Relaxed point defects in Ti2MnFe (Fm-3m)

Each is one defect in a periodic cell, named by the atoms that it adds and removes. Nearby atoms may have rearranged, and its site needn't be the most stable one. Unless it was free, the lattice is the bulk crystal's, which may come from another functional.

One Ti vacancy (Fe16Mn16Ti31, net moment 35.9 μB), relaxed in r2SCAN:
63
Lattice="-6.0847 6.0847 -6.0847 6.0847 6.0847 -6.0847 6.0847 -6.0847 -6.0847" pbc="T T T"
Fe 3.035 3.034 -15.197
Mn 6.097 3.079 -15.238
Mn 3.08 6.096 -15.238
Fe 6.083 6.082 -15.112
Ti 7.61 4.55 -13.685
Ti 4.559 4.558 -13.695
Ti 4.551 7.609 -13.685
Ti 1.423 1.422 -13.544
Mn 6.085 0.006 -12.162
Mn 3.014 3.013 -12.177
Fe 6.085 3.038 -12.167
Mn 0.007 6.084 -12.162
Fe 3.039 6.084 -12.167
Ti 1.423 -1.375 -10.747
Ti -1.375 1.422 -10.747
Mn 1.444 1.443 -10.725
Ti 4.537 1.525 -10.643
Ti 7.628 1.522 -10.647
Ti 1.526 4.537 -10.643
Ti 4.569 4.568 -10.638
Ti 7.609 4.556 -10.633
Ti 1.523 7.627 -10.647
Ti 4.557 7.609 -10.633
Mn 3.014 -0.008 -9.156
Mn -0.007 3.013 -9.156
Mn 6.097 -3.069 -9.09
Fe 3.035 -3.028 -9.135
Fe 6.085 0.002 -9.131
Fe -3.027 3.034 -9.135
Fe 3.042 3.041 -9.128
Mn 6.075 3.049 -9.12
Mn -3.068 6.096 -9.09
Fe 0.003 6.084 -9.131
Mn 3.05 6.074 -9.12
Ti 4.559 -1.526 -7.61
Ti 7.61 -1.516 -7.619
Ti 1.526 1.525 -7.632
Ti 4.569 1.531 -7.6
Ti 7.609 1.536 -7.613
Ti -1.525 4.558 -7.61
Ti 1.532 4.568 -7.6
Ti 7.539 4.601 -7.568
Ti 4.602 7.538 -7.568
Ti -1.515 7.609 -7.619
Ti 1.537 7.609 -7.613
Ti 4.634 4.633 -7.536
Mn 3.08 -3.069 -6.073
Fe 6.083 -2.943 -6.087
Mn 0.007 0.006 -6.085
Fe 3.039 0.002 -6.085
Fe 0.003 3.038 -6.085
Mn 3.05 3.049 -6.094
Fe 6.085 2.973 -6.085
Mn -3.068 3.079 -6.073
Fe -2.942 6.082 -6.087
Fe 2.974 6.084 -6.085
Ti 4.551 -1.516 -4.56
Ti 4.557 1.536 -4.56
Ti -1.515 4.55 -4.56
Ti 1.537 4.556 -4.56
Ti 4.602 4.601 -4.631
Ti 1.523 1.522 -4.542
Fe 0 -0.001 -3.111

One Mn vacancy (Fe16Mn15Ti32, net moment 30 μB), relaxed in r2SCAN:
63
Lattice="-6.0847 6.0847 -6.0847 6.0847 6.0847 -6.0847 6.0847 -6.0847 -6.0847" pbc="T T T"
Ti 4.559 4.559 -13.703
Mn 3.028 3.028 -12.169
Fe 6.085 3.042 -12.169
Fe 3.042 6.085 -12.169
Ti 1.451 1.451 -10.718
Ti 4.551 1.525 -10.644
Ti 7.618 1.525 -10.644
Ti 1.525 4.551 -10.644
Ti 4.559 4.559 -10.636
Ti 1.525 7.618 -10.644
Fe 0 0 -9.05
Mn 3.028 0 -9.142
Fe 6.085 0 -9.127
Mn 9.142 0 -9.142
Mn 0 3.028 -9.142
Fe 3.042 3.042 -9.127
Mn 6.085 3.057 -9.112
Fe 0 6.085 -9.127
Mn 3.057 6.085 -9.112
Mn 0 9.142 -9.142
Ti 1.525 -1.525 -7.618
Ti 4.559 -1.533 -7.61
Ti 7.61 -1.533 -7.61
Ti -1.525 1.525 -7.618
Ti 1.525 1.525 -7.618
Ti 4.559 1.533 -7.61
Ti 7.61 1.533 -7.61
Ti -1.533 4.559 -7.61
Ti 1.533 4.559 -7.61
Ti -1.533 7.61 -7.61
Ti 1.533 7.61 -7.61
Ti 4.634 4.634 -7.536
Mn 3.057 -3.057 -6.085
Fe 6.085 -2.965 -6.085
Mn 0 0 -6.085
Fe 3.042 0 -6.085
Mn 6.085 0 -6.085
Fe 0 3.042 -6.085
Fe 6.085 2.965 -6.085
Mn -3.057 3.057 -6.085
Mn 3.057 3.057 -6.085
Fe -2.965 6.085 -6.085
Mn 0 6.085 -6.085
Fe 2.965 6.085 -6.085
Ti 4.634 -4.634 -4.634
Ti 1.525 -1.525 -4.551
Ti 4.559 -1.533 -4.559
Ti -1.525 1.525 -4.551
Ti 1.525 1.525 -4.551
Ti 4.559 1.533 -4.559
Ti -4.634 4.634 -4.634
Ti -1.533 4.559 -4.559
Ti 1.533 4.559 -4.559
Ti 4.634 4.634 -4.634
Fe 0 0 -3.119
Fe 3.042 -3.042 -3.042
Mn 3.028 0 -3.028
Fe -3.042 3.042 -3.042
Mn 0 3.028 -3.028
Fe 3.042 3.042 -3.042
Ti 1.451 -1.451 -1.451
Ti -1.451 1.451 -1.451
Ti 1.451 1.451 -1.451

One Fe vacancy (Fe15Mn16Ti32, net moment 30.2 μB), relaxed in r2SCAN:
63
Lattice="-6.0847 6.0847 -6.0847 6.0847 6.0847 -6.0847 6.0847 -6.0847 -6.0847" pbc="T T T"
Fe 6.079 6.079 -15.212
Ti 1.53 1.53 -13.67
Ti 4.555 1.53 -13.67
Ti 1.53 4.555 -13.67
Ti 4.555 4.555 -13.67
Fe 9.127 0.005 -12.164
Mn 3.042 3.042 -12.228
Fe 6.09 3.042 -12.175
Fe 3.042 6.09 -12.175
Fe 0.005 9.127 -12.164
Ti 1.53 -1.501 -10.64
Ti 4.555 -1.501 -10.64
Ti -1.501 1.53 -10.64
Ti 7.585 1.53 -10.64
Ti 1.589 1.589 -10.58
Ti 4.496 1.589 -10.58
Ti 1.589 4.496 -10.58
Ti 4.496 4.496 -10.58
Ti -1.501 4.555 -10.64
Ti 7.585 4.555 -10.64
Ti 1.53 7.585 -10.64
Ti 4.555 7.585 -10.64
Mn 3.042 -0.058 -9.127
Fe 6.09 -0.005 -9.127
Mn 9.127 0 -9.127
Mn -0.058 3.042 -9.127
Mn 6.143 3.042 -9.127
Fe -0.005 6.09 -9.127
Mn 3.042 6.143 -9.127
Mn 0 9.127 -9.127
Ti 1.589 1.589 -7.674
Ti 4.496 1.589 -7.674
Ti 1.589 4.496 -7.674
Ti 4.496 4.496 -7.674
Ti 1.53 -1.501 -7.615
Ti 4.555 -1.501 -7.615
Ti -1.501 1.53 -7.615
Ti 7.585 1.53 -7.615
Ti -1.501 4.555 -7.615
Ti 7.585 4.555 -7.615
Ti 1.53 7.585 -7.615
Ti 4.555 7.585 -7.615
Mn 3.042 -3.042 -6.085
Fe 6.079 -3.042 -6.09
Mn 0 0 -6.085
Fe 3.042 -0.005 -6.079
Mn 6.085 0 -6.085
Mn -3.042 3.042 -6.085
Fe -0.005 3.042 -6.079
Fe -3.042 6.079 -6.09
Mn 0 6.085 -6.085
Mn 3.042 3.042 -6.026
Ti 1.53 1.53 -4.584
Ti 4.555 1.53 -4.584
Ti 1.53 4.555 -4.584
Ti 4.555 4.555 -4.584
Fe 3.042 -3.042 -3.042
Fe 0.005 0.005 -3.042
Mn 3.042 0 -3.042
Fe -3.042 3.042 -3.042
Mn 0 3.042 -3.042
Fe 3.042 3.042 -3.042
Mn 0 0 0
